Relaxed structures: I41/amd Sn(110) on P63mc GaN(10-10)

5 cells of Sn(110) on 4 of GaN(10-10), with [1-13] along [1-210]; the film is strained by +3.1% and −2.6% in the plane and +0.2% along its normal. The learned potential PET-MAD placed the film on the substrate, for up to three pairs of terminations. DFT then relaxed up to 6 Å on each side of the interface, with the rest of the substrate held and the rest of the film rigid, and the same atoms of each slab alone.

The strained slab of I41/amd Sn(110) alone (Sn30), relaxed in r2SCAN+rVV10:
30
Lattice="6.3647 0 0 0 10.3655 0 0 0 24" pbc="T T F"
Sn 3.656 1.283 6.833
Sn 6.21 3.357 6.832
Sn 2.383 5.429 6.834
Sn 4.933 7.504 6.833
Sn 1.112 9.575 6.833
Sn 1.174 1.554 8.777
Sn 3.724 3.629 8.773
Sn 6.265 5.702 8.777
Sn 2.448 7.775 8.774
Sn 4.994 9.849 8.775
Sn 2.72 0.13 10.938
Sn 5.263 2.203 10.937
Sn 1.449 4.276 10.935
Sn 3.989 6.348 10.938
Sn 0.174 8.422 10.936
Sn 0.058 0.303 12.99
Sn 2.604 2.376 12.99
Sn 5.15 4.449 12.99
Sn 1.331 6.522 12.99
Sn 3.877 8.595 12.99
Sn 4.505 1.326 15.109
Sn 0.686 3.399 15.109
Sn 3.232 5.472 15.109
Sn 5.778 7.545 15.109
Sn 1.959 9.618 15.109
Sn 1.338 1.329 17.128
Sn 3.884 3.403 17.128
Sn 0.065 5.476 17.128
Sn 2.611 7.549 17.128
Sn 5.157 9.622 17.128
